Relaxed structures from a DFT study of Mn at the Σ27 (115)[1-10] symmetric tilt grain boundary in fcc Cu

They can include metastable forms and reference structures, such as a clean host or a free molecule. Learned potentials proposed many of the starting structures, and made any amorphous part.

A periodic cell (Cu215Mn, net moment 4.3 μB), relaxed in r2SCAN with the first 30 atoms held:
216
Lattice="7.5851 0 0 0 13.1378 0 0 0 24.9664" pbc="T T T"
Cu 0 7.559 0.283
Cu 2.528 7.559 0.283
Cu 5.057 7.559 0.283
Cu 1.264 2.945 0.716
Cu 3.793 2.945 0.716
Cu 6.321 2.945 0.716
Cu 1.264 5.498 1.005
Cu 3.793 5.498 1.005
Cu 6.321 5.498 1.005
Cu 0 10.713 0.956
Cu 2.528 10.713 0.956
Cu 5.057 10.713 0.956
Cu 1.264 12.79 1.396
Cu 3.793 12.79 1.396
Cu 6.321 12.79 1.396
Cu 1.264 6.221 23.57
Cu 3.793 6.221 23.57
Cu 6.321 6.221 23.57
Cu 0 4.144 24.01
Cu 2.528 4.144 24.01
Cu 5.057 4.144 24.01
Cu 1.264 12.067 23.961
Cu 3.793 12.067 23.961
Cu 6.321 12.067 23.961
Cu 1.264 9.514 24.25
Cu 3.793 9.514 24.25
Cu 6.321 9.514 24.25
Cu 0 0.99 24.683
Cu 2.528 0.99 24.683
Cu 5.057 0.99 24.683
Cu 1.261 8.722 2.024
Cu 3.79 8.722 2.024
Cu 6.319 8.722 2.024
Cu 0.003 1.591 2.288
Cu 2.531 1.591 2.288
Cu 5.06 1.591 2.288
Cu 2.526 4.088 2.633
Cu 5.055 4.088 2.633
Cu 7.583 4.087 2.632
Cu 2.522 6.68 2.997
Cu 5.05 6.68 2.997
Cu 7.579 6.68 2.997
Cu 1.263 10.976 3.091
Cu 3.791 10.975 3.091
Cu 6.319 10.976 3.091
Cu 1.265 0.133 3.819
Cu 3.794 0.133 3.819
Cu 6.323 0.133 3.819
Cu 1.261 2.543 4.236
Cu 3.79 2.544 4.236
Cu 6.318 2.543 4.236
Cu 2.521 9.134 4.152
Cu 5.052 9.134 4.152
Cu 7.579 9.136 4.155
Cu 1.256 4.978 4.599
Cu 3.785 4.979 4.598
Cu 6.314 4.978 4.598
Cu 1.251 7.335 5.226
Cu 3.78 7.336 5.228
Cu 6.309 7.335 5.227
Cu 2.525 11.634 5.17
Cu 5.053 11.634 5.17
Cu 7.582 11.633 5.17
Cu 2.523 0.911 5.815
Cu 5.052 0.911 5.815
Cu 7.58 0.91 5.817
Cu 2.517 3.296 6.241
Cu 5.046 3.297 6.241
Cu 7.575 3.295 6.241
Cu 1.254 9.848 6.212
Cu 3.782 9.843 6.202
Cu 6.31 9.848 6.212
Cu 2.511 5.68 6.664
Cu 5.042 5.68 6.664
Cu 7.569 5.678 6.665
Cu 1.256 12.39 7.25
Cu 3.784 12.394 7.249
Cu 6.312 12.39 7.249
Cu 2.511 8.089 7.308
Cu 5.038 8.089 7.308
Cu 7.567 8.088 7.306
Cu 1.25 1.614 7.879
Cu 3.779 1.616 7.878
Cu 6.308 1.614 7.879
Cu 1.245 4.047 8.248
Cu 6.303 4.047 8.248
Cu 3.774 4.053 8.244
Cu 2.521 10.561 8.259
Cu 5.035 10.56 8.259
Cu 7.57 10.563 8.271
Cu 1.24 6.453 8.665
Cu 3.769 6.457 8.665
Cu 6.298 6.453 8.664
Cu 1.244 8.742 9.382
Cu 6.3 8.742 9.381
Cu 3.772 8.751 9.386
Cu 2.513 13.062 9.474
Cu 5.043 13.061 9.475
Cu 7.57 13.057 9.479
Cu 2.513 2.511 9.844
Cu 5.035 2.511 9.843
Cu 7.566 2.504 9.853
Cu 2.502 5.006 10.2
Cu 5.031 5.006 10.2
Cu 7.559 5.005 10.2
Cu 1.273 11.001 10.375
Cu 3.775 11.015 10.403
Cu 6.277 10.999 10.377
Cu 3.772 6.948 11.091
Cu 1.24 6.952 11.095
Cu 6.303 6.952 11.094
Cu 1.266 1.116 11.488
Cu 3.776 1.087 11.476
Cu 6.285 1.116 11.488
Cu 2.507 9.033 11.516
Cu 5.034 9.033 11.517
Cu 7.563 9.057 11.513
Cu 3.767 3.639 11.763
Cu 1.239 3.65 11.771
Cu 6.295 3.651 11.771
Cu 2.524 12.14 12.191
Cu 5.025 12.14 12.193
Mn 7.567 12.135 12.181
Cu 2.512 5.595 12.765
Cu 5.037 5.596 12.765
Cu 7.567 5.596 12.765
Cu 1.254 10.158 13.244
Cu 3.768 10.188 13.221
Cu 6.284 10.159 13.242
Cu 7.561 2.443 13.445
Cu 2.506 2.461 13.45
Cu 5.031 2.461 13.45
Cu 1.251 7.637 13.507
Cu 6.308 7.638 13.506
Cu 3.78 7.653 13.497
Cu 1.266 0.378 13.894
Cu 3.773 0.369 13.871
Cu 6.28 0.377 13.895
Cu 1.246 4.446 14.525
Cu 6.305 4.446 14.525
Cu 3.776 4.45 14.528
Cu 2.503 11.562 14.774
Cu 5.031 11.562 14.775
Cu 7.56 11.56 14.785
Cu 2.519 9.054 15.144
Cu 5.037 9.055 15.144
Cu 7.57 9.054 15.143
Cu 2.518 6.478 15.505
Cu 5.045 6.478 15.505
Cu 7.574 6.476 15.508
Cu 1.241 2.189 15.583
Cu 3.771 2.184 15.575
Cu 6.301 2.189 15.584
Cu 1.237 13.025 16.308
Cu 3.765 13.026 16.299
Cu 6.295 13.025 16.308
Cu 2.515 4.016 16.663
Cu 5.042 4.016 16.663
Cu 7.571 4.018 16.664
Cu 1.249 10.613 16.73
Cu 3.775 10.617 16.727
Cu 6.301 10.613 16.73
Cu 1.256 8.177 17.105
Cu 3.784 8.179 17.11
Cu 6.311 8.178 17.105
Cu 2.509 1.525 17.654
Cu 5.037 1.525 17.654
Cu 7.566 1.525 17.658
Cu 1.259 5.817 17.732
Cu 3.787 5.819 17.73
Cu 6.314 5.817 17.732
Cu 2.511 12.249 18.302
Cu 5.038 12.249 18.302
Cu 7.567 12.247 18.303
Cu 1.254 3.293 18.729
Cu 3.782 3.293 18.727
Cu 6.311 3.293 18.729
Cu 2.52 9.864 18.734
Cu 5.046 9.864 18.734
Cu 7.576 9.863 18.732
Cu 2.527 7.477 19.163
Cu 5.056 7.477 19.163
Cu 7.584 7.476 19.161
Cu 1.25 0.768 19.735
Cu 3.778 0.769 19.733
Cu 6.306 0.768 19.735
Cu 2.528 5.06 19.806
Cu 5.055 5.06 19.806
Cu 7.584 5.06 19.806
Cu 1.255 11.547 20.367
Cu 3.783 11.548 20.366
Cu 6.311 11.547 20.367
Cu 1.262 9.111 20.735
Cu 3.791 9.111 20.736
Cu 6.319 9.111 20.735
Cu 2.522 2.574 20.794
Cu 5.05 2.574 20.794
Cu 7.579 2.574 20.794
Cu 1.271 6.699 21.153
Cu 3.799 6.699 21.154
Cu 6.328 6.699 21.153
Cu 1.264 4.404 21.88
Cu 3.792 4.404 21.88
Cu 6.321 4.404 21.88
Cu 2.522 0.108 21.964
Cu 5.049 0.108 21.964
Cu 7.578 0.107 21.964
Cu 2.525 10.657 22.334
Cu 5.054 10.656 22.333
Cu 7.582 10.657 22.334
Cu 0.005 8.159 22.68
Cu 2.533 8.16 22.68
Cu 5.062 8.16 22.68
Cu 1.262 2.147 22.931
Cu 3.79 2.148 22.932
Cu 6.318 2.147 22.931

A periodic cell (Cu215Mn, net moment 4.3 μB), relaxed in r2SCAN with the first 30 atoms held:
216
Lattice="7.5851 0 0 0 13.1378 0 0 0 24.9664" pbc="T T T"
Cu 0 7.559 0.283
Cu 2.528 7.559 0.283
Cu 5.057 7.559 0.283
Cu 1.264 2.945 0.716
Cu 3.793 2.945 0.716
Cu 6.321 2.945 0.716
Cu 1.264 5.498 1.005
Cu 3.793 5.498 1.005
Cu 6.321 5.498 1.005
Cu 0 10.713 0.956
Cu 2.528 10.713 0.956
Cu 5.057 10.713 0.956
Cu 1.264 12.79 1.396
Cu 3.793 12.79 1.396
Cu 6.321 12.79 1.396
Cu 1.264 6.221 23.57
Cu 3.793 6.221 23.57
Cu 6.321 6.221 23.57
Cu 0 4.144 24.01
Cu 2.528 4.144 24.01
Cu 5.057 4.144 24.01
Cu 1.264 12.067 23.961
Cu 3.793 12.067 23.961
Cu 6.321 12.067 23.961
Cu 1.264 9.514 24.25
Cu 3.793 9.514 24.25
Cu 6.321 9.514 24.25
Cu 0 0.99 24.683
Cu 2.528 0.99 24.683
Cu 5.057 0.99 24.683
Cu 1.262 8.721 2.029
Cu 3.79 8.721 2.028
Cu 6.319 8.721 2.029
Cu 0.003 1.591 2.286
Cu 2.531 1.591 2.287
Cu 5.06 1.591 2.287
Cu 2.526 4.089 2.631
Cu 5.054 4.089 2.632
Cu 7.583 4.089 2.631
Cu 2.522 6.679 2.997
Cu 5.052 6.679 2.997
Cu 7.579 6.68 2.999
Cu 1.262 10.975 3.089
Cu 3.791 10.975 3.089
Cu 6.32 10.974 3.089
Cu 1.266 0.132 3.816
Cu 3.794 0.133 3.816
Cu 6.323 0.132 3.816
Cu 1.261 2.545 4.232
Cu 3.79 2.545 4.232
Cu 6.319 2.545 4.233
Cu 2.521 9.139 4.161
Cu 5.051 9.139 4.161
Cu 7.579 9.14 4.162
Cu 1.256 4.98 4.597
Cu 3.785 4.978 4.599
Cu 6.314 4.979 4.598
Cu 1.251 7.336 5.228
Cu 3.78 7.333 5.219
Cu 6.308 7.336 5.228
Cu 2.524 11.633 5.164
Cu 5.054 11.633 5.164
Cu 7.582 11.631 5.164
Cu 2.522 0.914 5.808
Cu 5.053 0.914 5.808
Cu 7.58 0.912 5.808
Cu 2.517 3.299 6.237
Cu 5.047 3.299 6.237
Cu 7.575 3.297 6.239
Cu 1.253 9.855 6.225
Cu 3.782 9.854 6.218
Cu 6.311 9.855 6.225
Cu 2.512 5.68 6.665
Cu 5.04 5.68 6.665
Cu 7.569 5.679 6.666
Cu 1.254 12.392 7.238
Cu 3.784 12.399 7.235
Cu 6.314 12.392 7.239
Cu 2.515 8.087 7.3
Cu 5.034 8.087 7.299
Cu 7.567 8.089 7.308
Cu 1.251 1.618 7.871
Cu 3.78 1.626 7.866
Cu 6.308 1.619 7.871
Cu 1.245 4.047 8.249
Cu 3.774 4.048 8.245
Cu 6.302 4.047 8.249
Cu 2.52 10.581 8.275
Cu 5.035 10.581 8.274
Cu 7.57 10.574 8.289
Cu 1.242 6.454 8.665
Cu 3.769 6.457 8.668
Cu 6.296 6.455 8.665
Cu 1.263 8.755 9.369
Cu 3.772 8.759 9.384
Cu 6.28 8.756 9.369
Cu 2.52 13.07 9.446
Cu 5.037 13.072 9.445
Cu 7.571 13.07 9.45
Cu 2.51 2.492 9.851
Cu 5.039 2.493 9.851
Cu 7.567 2.496 9.853
Cu 2.508 4.989 10.197
Cu 5.027 4.989 10.198
Cu 7.56 4.996 10.2
Cu 3.776 11.036 10.41
Cu 1.263 11.057 10.39
Cu 6.287 11.058 10.388
Cu 1.262 6.936 11.085
Cu 3.773 6.949 11.09
Cu 6.284 6.936 11.085
Cu 1.245 1.053 11.47
Cu 3.776 1.058 11.471
Cu 6.306 1.053 11.47
Cu 2.521 9.051 11.524
Cu 5.021 9.05 11.525
Mn 7.564 9.068 11.536
Cu 1.238 3.63 11.768
Cu 3.767 3.624 11.767
Cu 6.296 3.63 11.768
Cu 2.513 12.129 12.209
Cu 5.037 12.129 12.209
Cu 7.567 12.102 12.207
Cu 2.515 5.586 12.761
Cu 5.034 5.586 12.761
Cu 7.567 5.601 12.757
Cu 3.768 10.194 13.246
Cu 1.268 10.203 13.277
Cu 6.27 10.2 13.278
Cu 2.503 2.426 13.436
Cu 5.033 2.426 13.436
Cu 7.561 2.424 13.434
Cu 1.26 7.639 13.507
Cu 3.779 7.647 13.5
Cu 6.296 7.637 13.509
Cu 1.243 0.346 13.874
Cu 6.303 0.347 13.874
Cu 3.773 0.352 13.878
Cu 1.245 4.429 14.51
Cu 3.775 4.429 14.516
Cu 6.305 4.429 14.51
Cu 2.513 11.573 14.81
Cu 5.021 11.572 14.81
Cu 7.56 11.565 14.801
Cu 7.569 9.048 15.137
Cu 5.035 9.05 15.151
Cu 2.518 9.051 15.151
Cu 2.519 6.462 15.503
Cu 5.043 6.462 15.504
Cu 7.574 6.462 15.502
Cu 1.241 2.173 15.567
Cu 3.77 2.176 15.569
Cu 6.298 2.173 15.567
Cu 1.237 13.025 16.313
Cu 3.766 13.033 16.321
Cu 6.295 13.026 16.313
Cu 2.513 4.006 16.654
Cu 5.042 4.006 16.654
Cu 7.57 4.007 16.652
Cu 1.246 10.607 16.735
Cu 3.775 10.61 16.742
Cu 6.303 10.607 16.735
Cu 1.253 8.168 17.103
Cu 3.783 8.167 17.109
Cu 6.312 8.168 17.103
Cu 2.507 1.529 17.656
Cu 5.038 1.529 17.656
Cu 7.565 1.528 17.653
Cu 1.258 5.808 17.728
Cu 3.786 5.806 17.732
Cu 6.314 5.808 17.728
Cu 2.509 12.246 18.308
Cu 5.039 12.246 18.308
Cu 7.567 12.247 18.307
Cu 1.252 3.296 18.726
Cu 3.782 3.295 18.726
Cu 6.311 3.296 18.726
Cu 2.518 9.859 18.738
Cu 5.048 9.859 18.738
Cu 7.575 9.86 18.736
Cu 2.526 7.471 19.162
Cu 5.055 7.471 19.162
Cu 7.583 7.472 19.16
Cu 1.25 0.769 19.734
Cu 3.778 0.769 19.735
Cu 6.306 0.769 19.734
Cu 2.526 5.058 19.808
Cu 5.056 5.058 19.808
Cu 7.583 5.06 19.807
Cu 1.254 11.546 20.369
Cu 3.783 11.546 20.369
Cu 6.312 11.546 20.369
Cu 1.262 9.109 20.736
Cu 3.79 9.109 20.738
Cu 6.319 9.109 20.736
Cu 2.522 2.575 20.793
Cu 5.05 2.575 20.793
Cu 7.578 2.574 20.793
Cu 1.27 6.698 21.154
Cu 3.799 6.698 21.154
Cu 6.327 6.698 21.154
Cu 1.263 4.403 21.881
Cu 3.792 4.403 21.881
Cu 6.321 4.403 21.881
Cu 2.521 0.107 21.964
Cu 5.05 0.107 21.964
Cu 7.578 0.108 21.964
Cu 2.525 10.656 22.335
Cu 5.054 10.656 22.334
Cu 7.582 10.656 22.334
Cu 0.004 8.159 22.681
Cu 2.533 8.159 22.681
Cu 5.061 8.159 22.681
Cu 1.262 2.147 22.93
Cu 3.79 2.147 22.93
Cu 6.318 2.147 22.93

A periodic cell (Cu215Mn, net moment 4.2 μB), relaxed in r2SCAN with the first 30 atoms held:
216
Lattice="7.5851 0 0 0 13.1378 0 0 0 24.9664" pbc="T T T"
Cu 0 7.559 0.283
Cu 2.528 7.559 0.283
Cu 5.057 7.559 0.283
Cu 1.264 2.945 0.716
Cu 3.793 2.945 0.716
Cu 6.321 2.945 0.716
Cu 1.264 5.498 1.005
Cu 3.793 5.498 1.005
Cu 6.321 5.498 1.005
Cu 0 10.713 0.956
Cu 2.528 10.713 0.956
Cu 5.057 10.713 0.956
Cu 1.264 12.79 1.396
Cu 3.793 12.79 1.396
Cu 6.321 12.79 1.396
Cu 1.264 6.221 23.57
Cu 3.793 6.221 23.57
Cu 6.321 6.221 23.57
Cu 0 4.144 24.01
Cu 2.528 4.144 24.01
Cu 5.057 4.144 24.01
Cu 1.264 12.067 23.961
Cu 3.793 12.067 23.961
Cu 6.321 12.067 23.961
Cu 1.264 9.514 24.25
Cu 3.793 9.514 24.25
Cu 6.321 9.514 24.25
Cu 0 0.99 24.683
Cu 2.528 0.99 24.683
Cu 5.057 0.99 24.683
Cu 1.262 8.722 2.03
Cu 3.79 8.723 2.03
Cu 6.319 8.722 2.03
Cu 0.003 1.593 2.286
Cu 2.53 1.592 2.285
Cu 5.06 1.591 2.285
Cu 2.525 4.092 2.632
Cu 5.056 4.092 2.632
Cu 7.583 4.092 2.633
Cu 2.522 6.683 3
Cu 5.051 6.683 3
Cu 7.579 6.683 3.002
Cu 1.263 10.977 3.089
Cu 3.791 10.978 3.089
Cu 6.32 10.977 3.089
Cu 1.265 0.137 3.814
Cu 3.794 0.137 3.816
Cu 6.323 0.137 3.815
Cu 1.262 2.55 4.232
Cu 3.79 2.548 4.225
Cu 6.318 2.549 4.232
Cu 2.522 9.144 4.164
Cu 5.051 9.144 4.164
Cu 7.579 9.143 4.163
Cu 1.256 4.986 4.603
Cu 3.785 4.984 4.596
Cu 6.315 4.986 4.602
Cu 1.25 7.343 5.235
Cu 3.78 7.342 5.228
Cu 6.309 7.343 5.235
Cu 2.523 11.641 5.162
Cu 5.054 11.64 5.162
Cu 7.582 11.637 5.162
Cu 2.523 0.92 5.809
Cu 5.051 0.92 5.809
Cu 7.58 0.918 5.808
Cu 2.524 3.305 6.23
Cu 5.04 3.304 6.229
Cu 7.574 3.303 6.236
Cu 1.253 9.864 6.226
Cu 3.782 9.873 6.221
Cu 6.311 9.864 6.226
Cu 2.516 5.689 6.665
Cu 5.037 5.689 6.664
Cu 7.569 5.686 6.68
Cu 1.255 12.399 7.235
Cu 3.784 12.402 7.238
Cu 6.313 12.398 7.235
Cu 2.517 8.109 7.306
Cu 5.033 8.109 7.305
Cu 7.567 8.101 7.315
Cu 1.252 1.621 7.872
Cu 3.779 1.628 7.877
Cu 6.306 1.619 7.871
Cu 1.259 4.047 8.236
Cu 6.288 4.046 8.236
Cu 3.774 4.057 8.25
Cu 2.513 10.59 8.285
Cu 5.043 10.59 8.285
Cu 7.57 10.588 8.286
Cu 1.264 6.477 8.664
Cu 3.771 6.468 8.672
Cu 6.277 6.476 8.664
Cu 1.245 8.772 9.387
Cu 3.772 8.771 9.384
Cu 6.299 8.771 9.386
Cu 7.571 13.049 9.449
Cu 2.514 13.069 9.454
Cu 5.044 13.069 9.454
Cu 2.507 2.506 9.861
Cu 5.041 2.506 9.861
Cu 7.566 2.466 9.854
Cu 2.519 5.005 10.221
Cu 5.017 5.004 10.222
Mn 7.562 4.995 10.223
Cu 1.248 11.04 10.415
Cu 3.775 11.047 10.409
Cu 6.303 11.04 10.415
Cu 1.26 6.988 11.106
Cu 3.773 6.976 11.095
Cu 6.286 6.988 11.105
Cu 1.249 1.043 11.476
Cu 6.303 1.043 11.476
Cu 3.776 1.056 11.476
Cu 2.512 9.077 11.513
Cu 5.029 9.077 11.513
Cu 7.563 9.065 11.516
Cu 1.253 3.599 11.809
Cu 3.767 3.619 11.794
Cu 6.282 3.598 11.808
Cu 2.512 12.122 12.213
Cu 5.038 12.122 12.213
Cu 7.568 12.121 12.214
Cu 2.509 5.598 12.76
Cu 5.042 5.598 12.76
Cu 7.567 5.608 12.782
Cu 1.241 10.185 13.236
Cu 3.769 10.187 13.242
Cu 6.297 10.186 13.236
Cu 2.512 2.395 13.461
Cu 5.025 2.395 13.46
Cu 7.561 2.399 13.455
Cu 1.251 7.656 13.504
Cu 3.779 7.652 13.495
Cu 6.307 7.657 13.503
Cu 1.246 0.331 13.885
Cu 3.773 0.328 13.887
Cu 6.301 0.331 13.886
Cu 1.249 4.411 14.508
Cu 3.776 4.415 14.505
Cu 6.303 4.41 14.508
Cu 2.502 11.545 14.798
Cu 5.032 11.545 14.798
Cu 7.559 11.545 14.796
Cu 2.514 9.047 15.143
Cu 5.041 9.047 15.143
Cu 7.57 9.048 15.144
Cu 2.518 6.456 15.486
Cu 5.047 6.456 15.487
Cu 7.575 6.456 15.492
Cu 1.242 2.16 15.582
Cu 3.77 2.162 15.588
Cu 6.298 2.16 15.582
Cu 1.236 13.009 16.316
Cu 3.765 13.01 16.315
Cu 6.294 13.009 16.317
Cu 2.514 4.002 16.65
Cu 5.042 4.002 16.65
Cu 7.57 4 16.65
Cu 1.247 10.597 16.739
Cu 3.775 10.597 16.739
Cu 6.303 10.597 16.739
Cu 1.256 8.16 17.1
Cu 3.784 8.159 17.099
Cu 6.311 8.159 17.101
Cu 2.508 1.513 17.662
Cu 5.038 1.513 17.662
Cu 7.565 1.514 17.66
Cu 1.258 5.802 17.724
Cu 3.787 5.802 17.723
Cu 6.314 5.802 17.724
Cu 2.51 12.236 18.311
Cu 5.038 12.236 18.311
Cu 7.567 12.236 18.312
Cu 1.253 3.289 18.721
Cu 3.782 3.289 18.721
Cu 6.31 3.289 18.721
Cu 5.047 9.85 18.737
Cu 2.519 9.85 18.737
Cu 7.575 9.85 18.737
Cu 2.527 7.464 19.158
Cu 5.055 7.464 19.158
Cu 7.584 7.464 19.157
Cu 1.25 0.761 19.739
Cu 3.778 0.761 19.739
Cu 6.307 0.761 19.739
Cu 2.527 5.053 19.805
Cu 5.055 5.052 19.805
Cu 7.584 5.053 19.804
Cu 1.255 11.539 20.371
Cu 3.783 11.539 20.372
Cu 6.311 11.539 20.371
Cu 1.262 9.103 20.737
Cu 3.79 9.103 20.737
Cu 6.319 9.103 20.736
Cu 2.522 2.572 20.79
Cu 5.05 2.572 20.79
Cu 7.579 2.572 20.79
Cu 1.27 6.694 21.152
Cu 3.799 6.693 21.153
Cu 6.327 6.694 21.152
Cu 1.264 4.401 21.88
Cu 3.792 4.4 21.881
Cu 6.321 4.401 21.88
Cu 2.521 0.104 21.966
Cu 5.05 0.104 21.965
Cu 7.578 0.104 21.966
Cu 2.525 10.652 22.336
Cu 5.054 10.652 22.336
Cu 7.582 10.653 22.336
Cu 0.004 8.157 22.681
Cu 2.533 8.157 22.681
Cu 5.061 8.157 22.681
Cu 1.262 2.146 22.929
Cu 3.79 2.145 22.929
Cu 6.319 2.146 22.929

A slab (Cu215Mn, net moment 4.3 μB), relaxed in r2SCAN with the first 30 atoms held:
216
Lattice="7.5851 0 0 0 13.1378 0 0 0 37.52" pbc="T T F"
Cu 1.266 6.223 17.369
Cu 3.794 6.223 17.369
Cu 6.323 6.223 17.369
Cu 1.266 12.188 17.697
Cu 3.794 12.188 17.697
Cu 6.323 12.188 17.697
Cu 0.002 4.132 17.846
Cu 2.53 4.132 17.846
Cu 5.058 4.132 17.846
Cu 1.266 9.626 17.923
Cu 3.794 9.626 17.923
Cu 6.323 9.626 17.923
Cu 0.002 1.092 18.563
Cu 2.53 1.092 18.563
Cu 5.058 1.092 18.563
Cu 0.002 7.661 18.952
Cu 2.53 7.661 18.952
Cu 5.058 7.661 18.952
Cu 1.266 3.057 19.593
Cu 3.794 3.057 19.593
Cu 6.323 3.057 19.593
Cu 0.002 10.701 19.669
Cu 2.53 10.701 19.669
Cu 5.058 10.701 19.669
Cu 1.266 5.619 19.819
Cu 3.794 5.619 19.819
Cu 6.323 5.619 19.819
Cu 1.266 12.792 20.146
Cu 3.794 12.792 20.146
Cu 6.323 12.792 20.146
Cu 2.513 5.335 6.496
Cu 5.041 5.335 6.496
Cu 7.569 5.335 6.496
Cu 1.252 9.743 7.047
Cu 3.78 9.743 7.047
Cu 6.309 9.743 7.047
Cu 2.515 2.805 7.161
Cu 5.044 2.806 7.162
Cu 7.572 2.805 7.161
Cu 1.256 0.557 7.466
Cu 3.784 0.558 7.466
Cu 6.313 0.558 7.466
Cu 1.25 7.218 7.538
Cu 3.779 7.218 7.538
Cu 6.307 7.218 7.538
Cu 2.515 11.55 8.202
Cu 5.044 11.55 8.202
Cu 7.572 11.55 8.202
Cu 1.249 4.642 8.419
Cu 3.778 4.642 8.419
Cu 6.306 4.642 8.419
Cu 2.517 8.921 8.934
Cu 5.045 8.921 8.934
Cu 7.574 8.921 8.934
Cu 1.249 2.26 9.215
Cu 3.777 2.26 9.216
Cu 6.305 2.26 9.216
Cu 2.516 6.473 9.625
Cu 5.044 6.473 9.625
Cu 7.573 6.473 9.624
Cu 1.251 13.012 9.818
Cu 3.779 13.012 9.818
Cu 6.307 13.012 9.818
Cu 1.257 10.632 10.334
Cu 3.785 10.632 10.334
Cu 6.313 10.632 10.334
Cu 2.516 3.999 10.491
Cu 5.044 3.999 10.492
Cu 7.573 3.999 10.491
Cu 1.256 8.223 10.974
Cu 3.784 8.223 10.974
Cu 6.313 8.223 10.974
Cu 2.518 1.516 11.254
Cu 5.046 1.516 11.255
Cu 7.574 1.516 11.254
Cu 1.258 5.774 11.681
Cu 3.786 5.774 11.681
Cu 6.315 5.774 11.681
Cu 2.522 12.273 11.888
Cu 5.05 12.273 11.888
Cu 7.578 12.273 11.888
Cu 2.526 9.913 12.443
Cu 5.055 9.913 12.442
Cu 7.583 9.913 12.442
Cu 1.259 3.221 12.522
Cu 3.787 3.221 12.522
Cu 6.316 3.221 12.522
Cu 2.527 7.494 12.996
Cu 5.056 7.494 12.996
Cu 7.584 7.495 12.996
Cu 1.257 0.788 13.368
Cu 3.786 0.787 13.368
Cu 6.314 0.787 13.369
Cu 0 4.984 13.67
Cu 2.529 4.984 13.67
Cu 5.057 4.984 13.67
Cu 1.263 11.582 14.011
Cu 3.792 11.582 14.012
Cu 6.32 11.582 14.012
Cu 1.267 9.148 14.482
Cu 3.795 9.147 14.482
Cu 6.324 9.147 14.482
Cu 2.526 2.526 14.599
Cu 5.055 2.526 14.6
Cu 7.583 2.526 14.599
Cu 1.269 6.677 14.954
Cu 3.797 6.677 14.953
Cu 6.326 6.677 14.953
Cu 2.524 0.129 15.626
Cu 5.052 0.129 15.627
Cu 7.581 0.129 15.626
Cu 1.265 4.363 15.724
Cu 3.794 4.363 15.724
Cu 6.322 4.363 15.724
Cu 0.001 10.745 16.03
Cu 2.529 10.745 16.03
Cu 5.058 10.745 16.03
Cu 0.006 8.187 16.425
Cu 2.534 8.187 16.425
Cu 5.063 8.187 16.425
Cu 1.263 2.099 16.736
Cu 3.791 2.1 16.736
Cu 6.32 2.1 16.737
Cu 1.263 8.669 20.779
Cu 3.79 8.668 20.778
Cu 6.321 8.668 20.777
Cu 0.006 1.617 21.091
Cu 2.534 1.617 21.091
Cu 5.063 1.617 21.09
Cu 0.001 4.177 21.486
Cu 2.529 4.176 21.486
Cu 5.058 4.177 21.486
Cu 1.265 10.932 21.791
Cu 3.793 10.932 21.791
Cu 6.322 10.932 21.791
Cu 2.523 6.699 21.89
Cu 5.053 6.699 21.891
Cu 7.582 6.699 21.891
Cu 1.269 0.107 22.563
Cu 3.796 0.108 22.562
Cu 6.326 0.108 22.562
Cu 2.526 9.095 22.917
Cu 5.054 9.092 22.91
Cu 7.583 9.095 22.917
Cu 1.267 2.578 23.034
Cu 3.794 2.579 23.033
Cu 6.324 2.579 23.033
Cu 1.263 5.013 23.505
Cu 3.79 5.017 23.503
Cu 6.32 5.017 23.503
Cu 0 11.551 23.846
Cu 2.528 11.551 23.846
Cu 5.056 11.552 23.842
Cu 1.257 7.357 24.15
Cu 3.786 7.359 24.152
Cu 6.313 7.359 24.152
Cu 2.526 0.924 24.52
Cu 5.055 0.928 24.517
Cu 7.584 0.924 24.521
Cu 1.259 9.787 24.996
Cu 3.792 9.787 24.99
Cu 6.31 9.787 24.99
Cu 2.526 3.346 25.071
Cu 7.582 3.346 25.071
Cu 5.054 3.354 25.065
Cu 2.521 5.706 25.629
Cu 5.049 5.71 25.632
Cu 7.577 5.706 25.628
Cu 1.258 12.335 25.843
Cu 3.79 12.342 25.831
Cu 6.311 12.341 25.831
Cu 2.519 8.085 26.27
Cu 5.045 8.091 26.277
Cu 7.573 8.085 26.27
Cu 1.256 1.657 26.538
Cu 3.79 1.664 26.534
Cu 6.307 1.665 26.535
Cu 2.529 10.559 27.022
Cu 5.045 10.57 27.038
Cu 7.56 10.559 27.022
Cu 1.256 4.056 27.179
Cu 3.784 4.064 27.181
Cu 6.312 4.065 27.181
Cu 1.25 6.428 27.697
Cu 3.777 6.444 27.703
Cu 6.308 6.444 27.703
Cu 5.045 13.043 27.889
Cu 2.53 13.062 27.878
Cu 7.559 13.062 27.879
Cu 1.249 8.804 28.315
Cu 3.775 8.832 28.324
Cu 6.309 8.832 28.324
Cu 5.045 2.346 28.584
Cu 2.516 2.353 28.585
Cu 7.574 2.353 28.585
Mn 1.25 11.226 29.145
Cu 3.789 11.217 29.131
Cu 6.295 11.218 29.131
Cu 2.517 4.971 29.315
Cu 5.043 4.965 29.311
Cu 7.569 4.971 29.316
Cu 3.777 0.636 29.984
Cu 6.307 0.636 29.984
Cu 1.25 0.655 30
Cu 1.256 7.102 30.057
Cu 3.791 7.106 30.058
Cu 6.306 7.106 30.058
Cu 2.52 9.342 30.4
Cu 7.564 9.342 30.401
Cu 5.043 9.362 30.38
Cu 1.252 3.179 30.478
Cu 3.78 3.161 30.476
Cu 6.308 3.161 30.476
Cu 2.526 11.918 31.11
Cu 5.041 11.9 31.057
Cu 7.557 11.918 31.11
